Relaxed structures: RaCd2P2

Films of RaCd2P2 with (11-20) faces were cut to different thicknesses. Each has the bulk's composition, and bare surfaces. Indices refer to the conventional cell of the ordered crystal (P-3m1). The in-plane lattice was held at the bulk's, and all atoms relaxed.

The (11-20) surface of RaCd2P2 (P-3m1), 4.4 Å film, relaxed in HSE06:
10
Lattice="7.7788 0 0 0 7.7091 0 0 0 15.1983" pbc="T T F"
P 2.077 1.241 6.513
Ra 0 3.855 6.468
P 5.702 6.469 6.513
Cd 4.809 1.12 6.833
Cd 2.97 6.589 6.833
Cd 2.97 2.734 8.365
Cd 4.809 4.975 8.365
Ra 0 0 8.73
P 5.702 2.614 8.685
P 2.077 5.095 8.685

The (11-20) surface of RaCd2P2 (P-3m1), 4.4 Å film, relaxed in PBEsol:
10
Lattice="7.6774 0 0 0 7.615 0 0 0 15.1983" pbc="T T F"
P 2.039 1.22 6.493
Ra 0 3.807 6.481
P 5.639 6.394 6.493
Cd 4.751 1.109 6.849
Cd 2.927 6.505 6.849
Cd 2.927 2.698 8.349
Cd 4.751 4.917 8.349
Ra 0 0 8.718
P 5.639 2.587 8.705
P 2.039 5.028 8.705

The (11-20) surface of RaCd2P2 (P-3m1), 4.4 Å film, relaxed in r2SCAN:
10
Lattice="7.8019 0 0 0 7.7165 0 0 0 15.1983" pbc="T T F"
Ra 0 3.858 6.447
P 2.084 1.234 6.506
P 5.718 6.482 6.506
Cd 4.821 1.115 6.855
Cd 2.981 6.602 6.855
Cd 2.981 2.743 8.343
Cd 4.821 4.973 8.343
P 5.718 2.624 8.692
P 2.084 5.092 8.692
Ra 0 0 8.751

The (11-20) surface of RaCd2P2 (P-3m1), 6.6 Å film, relaxed in HSE06:
15
Lattice="7.7788 0 0 0 7.7091 0 0 0 17.3965" pbc="T T F"
Ra 0 3.855 6.299
P 2.226 1.3 6.426
P 5.553 6.409 6.426
Cd 4.773 1.155 6.866
Cd 3.006 6.554 6.866
Ra 0 0 8.698
Cd 2.645 2.52 8.698
P 5.885 2.69 8.698
P 1.894 5.019 8.698
Cd 5.134 5.189 8.698
Cd 4.773 1.155 10.53
Cd 3.006 6.554 10.53
P 2.226 1.3 10.971
P 5.553 6.409 10.971
Ra 0 3.855 11.098

The (11-20) surface of RaCd2P2 (P-3m1), 6.6 Å film, relaxed in PBEsol:
15
Lattice="7.6774 0 0 0 7.615 0 0 0 17.3965" pbc="T T F"
Ra 0 3.807 6.316
P 2.185 1.28 6.435
P 5.492 6.335 6.435
Cd 4.713 1.147 6.895
Cd 2.965 6.468 6.895
Ra 0 0 8.698
Cd 2.618 2.475 8.698
P 5.81 2.673 8.698
P 1.868 4.942 8.698
Cd 5.06 5.14 8.698
Cd 4.713 1.147 10.502
Cd 2.965 6.468 10.502
P 2.185 1.28 10.962
P 5.492 6.335 10.962
Ra 0 3.807 11.08

The (11-20) surface of RaCd2P2 (P-3m1), 6.6 Å film, relaxed in r2SCAN:
15
Lattice="7.8019 0 0 0 7.7165 0 0 0 17.3965" pbc="T T F"
Ra 0 3.858 6.279
P 2.235 1.298 6.425
P 5.567 6.419 6.425
Cd 4.781 1.155 6.879
Cd 3.021 6.561 6.879
Ra 0 0 8.698
Cd 2.655 2.52 8.698
P 5.893 2.698 8.698
P 1.909 5.018 8.698
Cd 5.146 5.197 8.698
Cd 4.781 1.155 10.517
Cd 3.021 6.561 10.517
P 2.235 1.298 10.972
P 5.567 6.419 10.972
Ra 0 3.858 11.117

The (11-20) surface of RaCd2P2 (P-3m1), 8.8 Å film, relaxed in HSE06:
20
Lattice="7.7788 0 0 0 7.7091 0 0 0 19.5948" pbc="T T F"
P 2.213 1.314 6.45
Ra 0 3.855 6.375
P 5.566 6.395 6.45
Cd 4.773 1.142 6.803
Cd 3.006 6.567 6.803
Ra 0 0 8.537
Cd 2.813 2.543 8.707
P 5.739 2.645 8.666
P 2.04 5.064 8.666
Cd 4.965 5.166 8.707
P 2.04 1.21 10.929
Cd 4.965 1.311 10.888
Cd 2.813 6.398 10.888
P 5.739 6.5 10.929
Ra 0 3.855 11.058
Cd 3.006 2.712 12.792
Cd 4.773 4.997 12.792
P 5.566 2.54 13.145
P 2.213 5.169 13.145
Ra 0 0 13.22

The (11-20) surface of RaCd2P2 (P-3m1), 8.8 Å film, relaxed in PBEsol:
20
Lattice="7.6774 0 0 0 7.615 0 0 0 19.5948" pbc="T T F"
Ra 0 3.807 6.416
P 2.181 1.301 6.469
P 5.497 6.314 6.469
Cd 4.718 1.133 6.84
Cd 2.959 6.482 6.84
Ra 0 0 8.545
Cd 2.781 2.504 8.721
P 5.669 2.621 8.69
P 2.008 4.994 8.69
Cd 4.896 5.111 8.721
P 2.008 1.187 10.905
Cd 4.896 1.304 10.873
Cd 2.781 6.311 10.873
P 5.669 6.428 10.905
Ra 0 3.807 11.05
Cd 2.959 2.675 12.755
Cd 4.718 4.94 12.755
P 5.497 2.506 13.126
P 2.181 5.109 13.126
Ra 0 0 13.179

The (11-20) surface of RaCd2P2 (P-3m1), 8.8 Å film, relaxed in r2SCAN:
20
Lattice="7.8019 0 0 0 7.7165 0 0 0 19.5948" pbc="T T F"
P 2.226 1.314 6.446
Ra 0 3.858 6.353
P 5.576 6.402 6.446
Cd 4.784 1.141 6.815
Cd 3.018 6.576 6.815
Ra 0 0 8.535
Cd 2.823 2.543 8.707
P 5.747 2.652 8.669
P 2.054 5.065 8.669
Cd 4.979 5.174 8.707
P 2.054 1.206 10.926
Cd 4.979 1.315 10.888
Cd 2.823 6.401 10.888
P 5.747 6.51 10.926
Ra 0 3.858 11.06
Cd 3.018 2.718 12.78
Cd 4.784 4.999 12.78
P 5.576 2.544 13.149
P 2.226 5.172 13.149
Ra 0 0 13.241

The (11-20) surface of RaCd2P2 (P-3m1), 11.0 Å film, relaxed in HSE06:
25
Lattice="7.7788 0 0 0 7.7091 0 0 0 21.7931" pbc="T T F"
Ra 0 3.855 6.327
P 2.208 1.316 6.414
P 5.571 6.393 6.414
Cd 4.773 1.132 6.786
Cd 3.006 6.577 6.786
Ra 0 0 8.562
Cd 2.816 2.545 8.666
P 5.745 2.638 8.652
P 2.034 5.071 8.652
Cd 4.962 5.164 8.666
P 2.163 1.269 10.897
Cd 4.888 1.302 10.897
Ra 0 3.855 10.897
Cd 2.891 6.407 10.897
P 5.616 6.44 10.897
Cd 2.816 2.545 13.127
P 5.745 2.638 13.141
P 2.034 5.071 13.141
Cd 4.962 5.164 13.127
Ra 0 0 13.231
Cd 4.773 1.132 15.007
Cd 3.006 6.577 15.007
P 2.208 1.316 15.379
P 5.571 6.393 15.379
Ra 0 3.855 15.466

The (11-20) surface of RaCd2P2 (P-3m1), 11.0 Å film, relaxed in PBEsol:
25
Lattice="7.6774 0 0 0 7.615 0 0 0 21.7931" pbc="T T F"
P 2.17 1.302 6.445
Ra 0 3.807 6.378
P 5.508 6.313 6.445
Cd 4.716 1.12 6.83
Cd 2.961 6.495 6.83
Ra 0 0 8.589
Cd 2.785 2.504 8.693
P 5.668 2.61 8.683
P 2.009 5.005 8.683
Cd 4.892 5.111 8.693
P 2.122 1.244 10.897
Cd 4.83 1.291 10.897
Ra 0 3.807 10.897
Cd 2.847 6.324 10.897
P 5.555 6.371 10.897
Cd 2.785 2.504 13.1
P 5.668 2.61 13.11
P 2.009 5.005 13.11
Cd 4.892 5.111 13.1
Ra 0 0 13.204
Cd 4.716 1.12 14.963
Cd 2.961 6.495 14.963
P 2.17 1.302 15.348
P 5.508 6.313 15.348
Ra 0 3.807 15.415

The (11-20) surface of RaCd2P2 (P-3m1), 11.0 Å film, relaxed in r2SCAN:
25
Lattice="7.8019 0 0 0 7.7165 0 0 0 21.7931" pbc="T T F"
Ra 0 3.858 6.302
P 2.218 1.314 6.408
P 5.584 6.402 6.408
Cd 4.781 1.129 6.797
Cd 3.02 6.587 6.797
Ra 0 0 8.56
Cd 2.822 2.544 8.663
P 5.754 2.645 8.652
P 2.048 5.072 8.652
Cd 4.98 5.173 8.663
P 2.177 1.265 10.897
Cd 4.904 1.31 10.897
Ra 0 3.858 10.897
Cd 2.898 6.406 10.897
P 5.624 6.451 10.897
Cd 2.822 2.544 13.131
P 5.754 2.645 13.142
P 2.048 5.072 13.142
Cd 4.98 5.173 13.131
Ra 0 0 13.233
Cd 4.781 1.129 14.996
Cd 3.02 6.587 14.996
P 2.218 1.314 15.385
P 5.584 6.402 15.385
Ra 0 3.858 15.492
